Relaxed crystal structures

NaN3 (I4/mcm), relaxed in r2SCAN:
{"group": "I4/mcm", "cell": {"a": 5.68, "c": 6.166}, "sites": [["Na", "4a", 0, 0, 0.25], ["N", "4d", 0, 0.5, 0], ["N", "8h", 0.146, 0.646, 0]]}

LiN3 (Pa-3), relaxed in r2SCAN:
{"group": "Pa-3", "cell": {"a": 5.552}, "sites": [["Li", "4a", 0, 0, 0], ["N", "4b", 0.5, 0.5, 0.5], ["N", "8c", 0.3781, 0.3781, 0.3781]]}

Na3Li(N3)4 (P422), relaxed in r2SCAN:
{"group": "P422", "cell": {"a": 5.622, "c": 6.061}, "sites": [["Li", "1a", 0, 0, 0], ["Na", "1b", 0, 0, 0.5], ["Na", "1c", 0.5, 0.5, 0], ["Na", "1d", 0.5, 0.5, 0.5], ["N", "4i", 0, 0.5, 0.2443], ["N", "8p", 0.1441, 0.6506, 0.2439]]}

KNa3(N3)4 (P422), relaxed in r2SCAN:
{"group": "P422", "cell": {"a": 5.789, "c": 6.42}, "sites": [["K", "1a", 0, 0, 0], ["Na", "1b", 0, 0, 0.5], ["Na", "1c", 0.5, 0.5, 0], ["Na", "1d", 0.5, 0.5, 0.5], ["N", "4i", 0, 0.5, 0.2628], ["N", "8p", 0.1494, 0.6371, 0.2633]]}

NaN3 (Pnnm), relaxed in r2SCAN:
{"group": "Pnnm", "cell": {"a": 5.181, "b": 5.978, "c": 3.579}, "sites": [["Na", "2a", 0, 0, 0], ["N", "2c", 0, 0.5, 0], ["N", "4g", 0.187, 0.3889, 0]]}

NaN3 (Pa-3), relaxed in r2SCAN:
{"group": "Pa-3", "cell": {"a": 6.03}, "sites": [["Na", "4a", 0, 0, 0], ["N", "4b", 0.5, 0.5, 0.5], ["N", "8c", 0.3874, 0.3874, 0.3874]]}
